Relaxed structures: P6/mmm LaCu2(0001) on I-4 Ni3P(110)

5 cells of LaCu2(0001) on 3 of Ni3P(110), with [11-20] along [001]; the film is strained by +1.2% and +0.8% in the plane and −1.4% along its normal. The learned potential PET-MAD placed the film on the substrate, for up to three pairs of terminations. DFT then relaxed up to 6 Å on each side of the interface, with the rest of the substrate held and the rest of the film rigid, and the same atoms of each slab alone.

The interface (30 Cu, 15 La, 72 Ni and 24 P atoms), relaxed in r2SCAN+rVV10:
141
Lattice="4.317 0 0 -2.1585 18.7618 0 0 0 34.56" pbc="T T F"
Ni 3.353 5.364 6.513
Ni 1.195 11.618 6.513
Ni -0.964 17.872 6.513
Ni 0.021 2.955 6.557
Ni 2.179 9.209 6.557
Ni 0.021 15.463 6.557
P 1.187 4.735 6.684
P -0.972 10.989 6.684
P 1.187 17.243 6.684
Ni 3.261 0.662 6.793
Ni 1.103 6.916 6.793
Ni -1.056 13.17 6.793
P 1.118 1.201 7.107
P 3.276 7.455 7.107
P 1.118 13.708 7.107
Ni 2.256 3.033 7.588
Ni 0.097 9.287 7.588
Ni 2.256 15.541 7.588
Ni -0.016 4.324 8.64
Ni 2.167 5.585 8.581
Ni 2.142 10.578 8.64
Ni 0.008 11.839 8.581
Ni -0.016 16.832 8.64
Ni 2.167 18.093 8.581
Ni -0.011 1.933 8.944
Ni 2.148 8.187 8.944
Ni -0.011 14.441 8.944
Ni 2.145 0.707 9.072
Ni -0.014 6.961 9.072
Ni 2.145 13.215 9.072
Ni 2.201 3.341 9.973
Ni 0.042 9.594 9.973
Ni 2.201 15.848 9.973
P 0.994 5.221 10.304
P -1.164 11.475 10.304
P 0.994 17.729 10.304
P 1.157 1.642 10.835
P 3.316 7.896 10.835
P 1.157 14.15 10.835
Ni 3.159 5.622 10.882
Ni 1 11.876 10.882
Ni -1.158 18.13 10.882
Ni -0.021 3.453 11.201
Ni 2.137 9.707 11.201
Ni -0.021 15.961 11.201
Ni 3.338 1.045 11.259
Ni 1.18 7.299 11.259
Ni -0.979 13.553 11.259
Ni 2.152 2.831 12.581
Ni 1.175 5.222 12.579
Ni -0.015 9.083 12.576
Ni -0.989 11.474 12.567
Ni 2.149 15.334 12.565
Ni 1.172 17.733 12.573
Ni 0.994 0.674 12.935
Ni 3.152 6.918 12.938
Ni 0.99 13.173 12.938
P 3.321 4.637 12.986
P 1.155 10.891 12.976
P -1.004 17.147 12.973
P 3.163 1.079 13.52
P 0.997 7.331 13.517
P -1.155 13.571 13.52
Ni 2.201 9.194 13.838
Ni 0.048 15.437 13.798
Ni 0.054 2.947 13.859
Ni 0.009 5.6 14.749
Ni 2.159 11.854 14.732
Ni -0.007 18.104 14.733
Ni -0.034 10.605 14.849
Ni 2.116 16.852 14.833
Ni 2.141 4.343 14.864
Ni 2.117 1.973 15.194
Ni -0.06 8.246 15.183
Ni 2.095 14.472 15.168
Ni 0.002 0.683 15.292
Ni 2.148 6.946 15.282
Ni 0.003 13.224 15.317
Ni 0.004 15.879 16.126
Ni 0.098 3.39 16.235
Ni 2.209 9.655 16.196
P 3.208 5.22 16.613
P 1.005 11.496 16.596
P -1.137 17.709 16.618
P 3.333 1.654 17.046
P 1.1 7.921 17.035
Ni -1.153 11.948 17.13
P -1.05 14.158 17.061
Ni 1.059 5.737 17.201
Ni 1.005 18.186 17.165
Ni 2.077 15.927 17.274
Ni 1.165 1.001 17.401
Ni 2.188 3.433 17.387
Ni 3.231 7.327 17.393
Ni -0.01 9.749 17.454
Ni 1.12 13.569 17.493
Cu 2.116 9.329 18.722
Cu -0.135 15.702 18.655
Cu 3.646 5.509 18.974
Cu 1.542 11.693 19.003
Cu 3.761 0.803 19.205
Cu -0.605 13.12 19.214
Cu 1.789 17.084 19.275
Cu 1.465 4.514 19.352
Cu -0.106 8.197 19.352
Cu 1.621 2.071 19.454
La 1.708 14.461 20.799
La 1.834 6.948 20.914
La -0.475 10.667 20.894
La -0.459 18.156 20.903
La 3.805 3.249 21.058
Cu -0.459 13.2 22.709
Cu 3.858 0.658 22.778
Cu 1.692 1.931 22.781
Cu -0.391 8.207 22.762
Cu 1.746 9.453 22.836
Cu 1.703 11.952 22.774
Cu -0.438 15.677 22.807
Cu 1.713 16.929 22.777
Cu 1.708 4.463 22.859
Cu -0.432 5.73 22.86
La 3.882 3.192 24.682
La 1.724 6.945 24.682
La -0.435 10.697 24.682
La 1.724 14.45 24.682
La -0.435 18.202 24.682
Cu 3.893 0.693 26.609
Cu 1.732 1.945 26.61
Cu 1.735 4.445 26.609
Cu -0.426 5.697 26.61
Cu -0.424 8.198 26.609
Cu 1.732 9.45 26.61
Cu 1.735 11.95 26.609
Cu -0.426 13.202 26.61
Cu -0.424 15.702 26.609
Cu 1.732 16.954 26.61
La 3.891 3.194 28.217
La 1.732 6.946 28.217
La -0.426 10.698 28.217
La 1.732 14.451 28.217
La -0.426 18.203 28.217

The strained slab of P6/mmm LaCu2(0001) alone (30 Cu and 15 La atoms), relaxed in r2SCAN+rVV10:
45
Lattice="4.317 0 0 -2.1585 18.7618 0 0 0 22.4" pbc="T T F"
Cu 3.871 0.693 6.666
Cu 1.705 1.941 6.666
Cu 1.713 4.446 6.667
Cu -0.453 5.693 6.667
Cu -0.445 8.198 6.664
Cu 1.706 9.446 6.664
Cu 1.714 11.951 6.668
Cu -0.452 13.198 6.668
Cu -0.445 15.703 6.667
Cu 1.706 16.95 6.667
La 3.867 3.193 8.383
La 1.709 6.946 8.383
La -0.448 10.696 8.383
La 1.71 14.45 8.384
La -0.449 18.203 8.384
Cu 3.866 0.685 10.315
Cu 1.708 1.947 10.315
Cu 1.707 4.437 10.314
Cu -0.451 5.699 10.314
Cu -0.451 8.189 10.316
Cu 1.708 9.451 10.316
Cu 1.708 11.941 10.315
Cu -0.45 13.203 10.314
Cu -0.451 15.694 10.315
Cu 1.708 16.956 10.315
La 3.864 3.19 12.175
La 1.705 6.942 12.175
La -0.453 10.694 12.175
La 1.705 14.447 12.175
La -0.453 18.199 12.175
Cu 3.875 0.69 14.102
Cu 1.714 1.942 14.103
Cu 1.716 4.443 14.102
Cu -0.445 5.695 14.103
Cu -0.442 8.195 14.102
Cu 1.714 9.447 14.103
Cu 1.716 11.947 14.102
Cu -0.445 13.2 14.103
Cu -0.442 15.7 14.102
Cu 1.714 16.952 14.103
La 3.872 3.191 15.71
La 1.714 6.943 15.71
La -0.445 10.696 15.71
La 1.714 14.448 15.71
La -0.445 18.2 15.71

The interface (30 Cu, 15 La, 72 Ni and 24 P atoms), relaxed in r2SCAN+rVV10:
141
Lattice="4.317 0 0 -2.1585 18.7618 0 0 0 35.84" pbc="T T F"
Ni 3.353 5.364 6.822
Ni 1.195 11.618 6.822
Ni -0.964 17.872 6.822
Ni 0.021 2.955 6.867
Ni 2.179 9.209 6.867
Ni 0.021 15.463 6.867
P 1.187 4.735 6.994
P -0.972 10.989 6.994
P 1.187 17.243 6.994
Ni 3.261 0.662 7.103
Ni 1.103 6.916 7.103
Ni -1.056 13.17 7.103
P 1.118 1.201 7.417
P 3.276 7.455 7.417
P 1.118 13.708 7.417
Ni 2.256 3.033 7.897
Ni 0.097 9.287 7.897
Ni 2.256 15.541 7.897
Ni -0.016 4.324 8.95
Ni 2.167 5.585 8.89
Ni 2.142 10.578 8.95
Ni 0.008 11.839 8.89
Ni -0.016 16.832 8.95
Ni 2.167 18.093 8.89
Ni -0.011 1.933 9.253
Ni 2.148 8.187 9.253
Ni -0.011 14.441 9.253
Ni 2.145 0.707 9.381
Ni -0.014 6.961 9.381
Ni 2.145 13.215 9.381
Ni 2.201 3.341 10.282
Ni 0.042 9.594 10.282
Ni 2.201 15.848 10.282
P 0.994 5.221 10.614
P -1.164 11.475 10.614
P 0.994 17.729 10.614
P 1.157 1.642 11.144
P 3.316 7.896 11.144
P 1.157 14.15 11.144
Ni 3.159 5.622 11.191
Ni 1 11.876 11.191
Ni -1.158 18.13 11.191
Ni -0.021 3.453 11.51
Ni 2.137 9.707 11.51
Ni -0.021 15.961 11.51
Ni 3.338 1.045 11.569
Ni 1.18 7.299 11.569
Ni -0.979 13.553 11.569
Ni 2.141 2.842 12.884
Ni 1.166 5.231 12.892
Ni 0.009 9.083 12.9
Ni -0.974 11.474 12.904
Ni 2.155 15.34 12.879
Ni 1.173 17.735 12.881
Ni 1.001 0.672 13.234
Ni 3.157 6.928 13.245
Ni 1.02 13.166 13.24
P 3.306 4.643 13.293
P 1.172 10.89 13.313
P -0.998 17.146 13.28
P 3.169 1.084 13.798
P 1.019 7.328 13.847
P -1.137 13.586 13.808
Ni 0.062 15.458 14.149
Ni 0.034 2.961 14.178
Ni 2.236 9.203 14.17
Ni -0.032 5.611 15.043
Ni -0.017 18.1 15.044
Ni 2.17 11.865 15.082
Ni 2.114 16.847 15.14
Ni 2.122 4.349 15.186
Ni 0.017 10.608 15.21
Ni 2.068 1.967 15.428
Ni 0.024 8.214 15.545
Ni 2.146 14.497 15.454
Ni -0.013 0.663 15.568
Ni 2.215 6.987 15.612
Ni -0.001 13.211 15.558
Ni 2.319 9.564 16.54
Ni 0.06 15.871 16.535
Ni 0.057 3.28 16.595
P -1.164 17.688 16.904
P 3.22 5.089 17.014
P 1.172 11.39 17.031
P 3.205 1.545 17.243
Ni 1.049 5.603 17.282
P -0.95 14.152 17.418
P 1.26 7.825 17.498
Ni -1.001 11.946 17.478
Ni 1.024 18.153 17.494
Ni 0.105 9.629 17.622
Ni 1.231 13.52 17.56
Ni 1.091 0.963 17.749
Ni 2.122 3.353 17.734
Ni 2.123 15.892 17.683
Ni 3.41 7.185 17.763
La 2.912 9.517 19.716
La -0.65 16.909 19.75
La 1.294 5.684 19.905
La 3.624 2.056 20.004
La 1.138 13.145 20.036
Cu 3.332 7.01 21.697
Cu 1.384 18.207 21.72
Cu 1.377 0.699 21.751
Cu 1.13 8.235 21.762
Cu 1.091 10.696 21.822
Cu -1.046 11.944 21.819
Cu -0.874 14.471 21.815
Cu 1.307 15.724 21.77
Cu 1.347 3.225 21.887
Cu 3.482 4.514 21.859
La 3.445 1.953 23.712
La 1.267 5.756 23.683
La -0.953 9.465 23.67
La 1.247 13.243 23.71
La -0.869 16.995 23.66
Cu 1.263 0.732 25.526
Cu 1.266 3.231 25.524
Cu 3.422 4.484 25.526
Cu 3.424 6.983 25.524
Cu 1.263 8.237 25.526
Cu 1.266 10.736 25.524
Cu -0.895 11.989 25.526
Cu -0.893 14.488 25.524
Cu 1.263 15.741 25.526
Cu 1.266 18.241 25.524
La 3.43 1.983 27.421
La 1.271 5.736 27.421
La -0.887 9.488 27.421
La 1.271 13.241 27.421
La -0.887 16.993 27.421
Cu 1.271 0.738 29.128
Cu 1.271 3.238 29.128
Cu 3.429 4.49 29.128
Cu 3.43 6.99 29.128
Cu 1.271 8.242 29.128
Cu 1.271 10.743 29.128
Cu -0.887 11.995 29.128
Cu -0.887 14.495 29.128
Cu 1.271 15.747 29.128
Cu 1.271 18.247 29.128

The strained slab of P6/mmm LaCu2(0001) alone (30 Cu and 15 La atoms), relaxed in r2SCAN+rVV10:
45
Lattice="4.317 0 0 -2.1585 18.7618 0 0 0 22.4" pbc="T T F"
La 3.425 1.988 6.655
La 1.267 5.74 6.655
La -0.892 9.492 6.655
La 1.267 13.245 6.655
La -0.892 16.997 6.655
Cu 1.268 0.736 8.294
Cu 1.268 3.242 8.294
Cu 3.427 4.489 8.294
Cu 3.426 6.994 8.294
Cu 1.268 8.241 8.294
Cu 1.268 10.746 8.294
Cu -0.89 11.993 8.294
Cu -0.891 14.499 8.295
Cu 1.268 15.746 8.294
Cu 1.268 18.251 8.294
La 3.425 1.99 10.226
La 1.267 5.743 10.226
La -0.892 9.495 10.226
La 1.267 13.247 10.226
La -0.892 17 10.226
Cu 1.269 0.744 12.094
Cu 1.272 3.243 12.093
Cu 3.428 4.496 12.094
Cu 3.43 6.995 12.093
Cu 1.269 8.249 12.094
Cu 1.272 10.748 12.093
Cu -0.889 12.001 12.094
Cu -0.887 14.5 12.093
Cu 1.269 15.753 12.094
Cu 1.272 18.253 12.093
La 3.436 1.995 13.99
La 1.277 5.748 13.99
La -0.881 9.5 13.99
La 1.277 13.252 13.99
La -0.881 17.005 13.99
Cu 1.277 0.75 15.697
Cu 1.277 3.25 15.696
Cu 3.435 4.502 15.697
Cu 3.436 7.002 15.696
Cu 1.277 8.254 15.697
Cu 1.277 10.755 15.696
Cu -0.882 12.007 15.697
Cu -0.881 14.507 15.696
Cu 1.277 15.759 15.697
Cu 1.277 18.259 15.696
